Relaxed structures: Cmc21 BaMgF4(010) on Cmcm BaZnOS(010)

3 cells of BaMgF4(010) on 3 of BaZnOS(010), with [10-1] along [10-1]; the film is strained by +5.0% and −3.6% in the plane and −0.3% along its normal. The learned potential PET-MAD placed the film on the substrate, for up to three pairs of terminations. DFT then relaxed up to 6 Å on each side of the interface, with the rest of the substrate held and the rest of the film rigid, and the same atoms of each slab alone.

The interface (36 Ba, 72 F, 18 Mg, 18 O, 18 S and 18 Zn atoms), relaxed in r2SCAN+rVV10:
180
Lattice="3.932 6.0943 0 -7.8639 6.0943 0 0 0 53.76" pbc="T T F"
S -1.967 1.525 7.288
S -5.899 7.619 7.288
S -1.967 7.619 7.288
Zn -0.002 1.521 8.456
Ba -1.965 4.568 8.456
Ba 1.967 4.568 8.456
Zn -3.934 7.616 8.456
Zn -0.002 7.616 8.456
Ba -1.965 10.662 8.456
O -3.936 3.073 9.75
O -0.004 3.073 9.75
O -3.935 6.058 9.739
O -0.003 6.058 9.739
O -3.936 9.168 9.75
O -3.935 12.152 9.739
Zn -3.932 4.57 11.038
Zn 0 4.57 11.038
Zn -3.932 10.664 11.038
Ba -1.962 1.526 11.094
Ba -5.894 7.62 11.094
Ba -1.962 7.62 11.094
S -5.898 4.571 12.233
S -1.966 4.571 12.233
S 1.966 4.571 12.233
S 0 1.524 13.685
S -3.932 7.618 13.685
S 0 7.618 13.685
Ba -3.932 4.571 14.797
Ba 0 4.571 14.797
Ba -3.932 10.665 14.797
Zn -1.966 1.524 14.905
Zn -5.898 7.618 14.905
Zn -1.966 7.618 14.905
O -1.966 3.047 16.169
O 1.966 3.047 16.169
O -5.898 6.094 16.169
O -1.966 6.094 16.169
O 1.966 6.094 16.169
O -1.966 9.142 16.169
Zn -5.898 4.571 17.432
Zn -1.966 4.571 17.432
Zn 1.966 4.571 17.432
Ba 0 1.524 17.54
Ba -3.932 7.618 17.54
Ba 0 7.618 17.54
S -3.932 4.571 18.652
S 0 4.571 18.652
S -3.932 10.665 18.652
S -1.956 7.608 20.084
S 1.966 7.598 20.077
S -5.902 7.66 20.09
Ba -1.974 4.567 21.201
Ba -1.961 10.66 21.166
Zn -0.014 1.523 21.298
Ba 1.963 4.586 21.264
Zn -3.923 7.616 21.295
Zn 0.015 7.603 21.316
O -0.1 2.979 22.624
O -7.762 6.122 22.576
O -4.023 6.103 22.556
O -0.023 6.096 22.563
O -3.867 9.09 22.588
O 0.055 9.093 22.606
Zn -3.957 4.567 23.794
Zn -0.055 4.569 23.812
Zn -3.875 10.661 23.785
Ba -5.91 7.529 23.934
Ba -1.929 7.635 23.98
Ba -1.925 1.634 24.06
S 1.971 4.546 24.808
S -2.013 4.681 24.984
S -1.958 10.61 25.05
F -2.926 7.436 26.497
F -1.145 2.401 26.688
F -0.279 8.12 26.744
F 3.675 5.838 26.856
F -5.629 7.029 27.096
Ba -4.477 9.34 27.398
F 1.085 4.156 27.457
Ba -3.866 4.911 27.512
Ba 1.452 6.664 27.934
Mg -1.692 7.665 28.034
F -1.219 5.663 28.103
Mg -0.545 3.616 28.166
Mg -7.024 6.409 28.244
F -2.087 9.622 28.393
F 0.036 1.864 28.984
F -2.255 3.24 29.031
F -3.273 7.165 29.136
F -4.439 11.284 29.293
F -5.824 6.127 29.695
F -0.554 7.927 29.662
F 0.474 4.412 29.853
F -5.017 8.86 30.605
Mg -3.049 2.748 30.738
F -3.735 4.751 30.673
Mg -4.332 6.813 30.73
F 1.643 6.864 30.687
Mg 2.204 4.75 30.758
Ba -2.271 9.934 31.501
Ba 0.386 1.819 31.629
Ba -0.929 5.875 31.594
F -1.667 3.32 31.942
F -2.978 7.383 31.942
F -4.289 11.446 31.942
F 1.099 4.361 32.293
F -5.454 6.392 32.293
F -0.211 8.424 32.293
F -0.864 1.311 33.8
F -2.175 5.374 33.8
F -3.486 9.437 33.8
F -4.942 4.336 34.153
F 0.3 6.367 34.153
F -6.253 8.399 34.153
Ba -2.901 2.824 34.534
Ba 2.342 4.855 34.534
Ba -4.212 6.887 34.534
Mg 0.228 1.734 35.341
Mg -1.083 5.796 35.341
Mg -2.393 9.859 35.341
F -0.439 3.771 35.464
F -6.992 5.803 35.464
F -1.75 7.834 35.464
F -1.373 1.122 36.285
F -2.684 5.185 36.285
F -3.995 9.248 36.285
F 1.248 2.138 36.91
F -5.305 4.169 36.91
F -0.063 6.201 36.91
F -3.061 2.756 37.729
F 2.181 4.788 37.729
F -4.372 6.819 37.729
Mg -3.705 4.783 37.855
Mg 1.537 6.814 37.855
Mg -5.016 8.846 37.855
Ba -0.28 3.842 38.66
Ba -6.834 5.874 38.66
Ba -1.591 7.905 38.66
F -1.012 1.289 39.044
F -2.323 5.351 39.044
F -3.633 9.414 39.044
F -4.798 4.361 39.395
F 0.444 6.392 39.395
F -6.109 8.424 39.395
F -1.52 3.343 40.902
F -2.83 7.405 40.902
F -4.141 11.468 40.902
F 0.956 4.336 41.255
F -5.598 6.367 41.255
F -0.355 8.399 41.255
Ba -3.556 4.855 41.636
Ba 1.686 6.887 41.636
Ba -4.867 8.918 41.636
Mg -0.42 3.757 42.447
Mg -6.974 5.788 42.447
Mg -1.731 7.82 42.447
F 0.231 1.743 42.59
F -1.08 5.806 42.59
F -2.39 9.869 42.59
F -2.011 3.157 43.421
F 3.231 5.188 43.421
F -3.322 7.22 43.421
F 0.657 4.18 43.98
F -5.896 6.212 43.98
F -0.653 8.243 43.98
F -3.679 4.801 44.898
F 1.563 6.832 44.898
F -4.99 8.863 44.898
Mg -3.012 2.754 45.056
Mg 2.231 4.785 45.056
Mg -4.323 6.817 45.056
Ba 0.404 1.817 45.642
Ba -0.907 5.88 45.642
Ba -2.217 9.943 45.642
F -1.552 3.37 46.107
F -2.863 7.433 46.107
F -4.173 11.495 46.107
F 1.044 4.344 46.5
F -5.509 6.375 46.5
F -0.266 8.407 46.5

The strained slab of Cmc21 BaMgF4(010) alone (18 Ba, 72 F and 18 Mg atoms), relaxed in r2SCAN+rVV10:
108
Lattice="3.932 6.0943 0 -7.8639 6.0943 0 0 0 33.6" pbc="T T F"
F -1.578 3.332 6.898
F -2.889 7.395 6.898
F -4.199 11.458 6.898
F 1.07 4.388 7.287
F -5.483 6.42 7.287
F -0.241 8.451 7.287
Ba -3.528 4.868 7.756
Ba 1.715 6.899 7.756
Ba -4.838 8.931 7.756
Mg -0.389 3.774 8.339
Mg -6.942 5.805 8.339
Mg -1.7 7.837 8.339
F 0.254 1.757 8.499
F -1.057 5.82 8.499
F -2.367 9.883 8.499
F -1.959 3.17 9.419
F 3.283 5.201 9.419
F -3.27 7.233 9.419
F 0.615 4.177 9.972
F -5.938 6.209 9.972
F -0.695 8.24 9.972
F -3.699 4.796 10.804
F 1.544 6.827 10.804
F -5.01 8.858 10.804
Mg -3.04 2.747 10.952
Mg 2.203 4.778 10.952
Mg -4.35 6.81 10.952
Ba 0.371 1.809 11.745
Ba -0.939 5.872 11.745
Ba -2.25 9.935 11.745
F -1.663 3.325 12.144
F -2.973 7.388 12.144
F -4.284 11.451 12.144
F 1.104 4.366 12.495
F -5.449 6.397 12.495
F -0.206 8.429 12.495
F -0.86 1.316 14.002
F -2.17 5.379 14.002
F -3.481 9.442 14.002
F -4.938 4.341 14.355
F 0.305 6.372 14.355
F -6.248 8.404 14.355
Ba -2.896 2.829 14.736
Ba 2.346 4.861 14.736
Ba -4.207 6.892 14.736
Mg 0.233 1.739 15.543
Mg -1.078 5.802 15.543
Mg -2.389 9.864 15.543
F -0.434 3.776 15.666
F -6.988 5.808 15.666
F -1.745 7.839 15.666
F -1.369 1.127 16.487
F -2.679 5.19 16.487
F -3.99 9.253 16.487
F 1.252 2.143 17.112
F -5.301 4.174 17.112
F -0.058 6.206 17.112
F -3.057 2.762 17.93
F 2.186 4.793 17.93
F -4.367 6.824 17.93
Mg -3.7 4.788 18.056
Mg 1.542 6.82 18.056
Mg -5.011 8.851 18.056
Ba -0.276 3.847 18.862
Ba -6.829 5.879 18.862
Ba -1.586 7.91 18.862
F -1.007 1.294 19.246
F -2.318 5.357 19.246
F -3.629 9.419 19.246
F -4.794 4.366 19.597
F 0.449 6.397 19.597
F -6.104 8.429 19.597
F -1.515 3.348 21.104
F -2.826 7.411 21.104
F -4.136 11.473 21.104
F 0.96 4.341 21.457
F -5.593 6.372 21.457
F -0.35 8.404 21.457
Ba -3.552 4.861 21.838
Ba 1.691 6.892 21.838
Ba -4.862 8.923 21.838
Mg -0.416 3.762 22.649
Mg -6.969 5.793 22.649
Mg -1.726 7.825 22.649
F 0.235 1.748 22.792
F -1.075 5.811 22.792
F -2.386 9.874 22.792
F -2.007 3.162 23.623
F 3.236 5.193 23.623
F -3.317 7.225 23.623
F 0.662 4.185 24.182
F -5.891 6.217 24.182
F -0.649 8.248 24.182
F -3.675 4.806 25.1
F 1.568 6.837 25.1
F -4.985 8.868 25.1
Mg -3.007 2.759 25.258
Mg 2.235 4.79 25.258
Mg -4.318 6.822 25.258
Ba 0.409 1.823 25.844
Ba -0.902 5.886 25.844
Ba -2.213 9.948 25.844
F -1.547 3.375 26.309
F -2.858 7.438 26.309
F -4.169 11.501 26.309
F 1.049 4.349 26.702
F -5.504 6.38 26.702
F -0.262 8.412 26.702
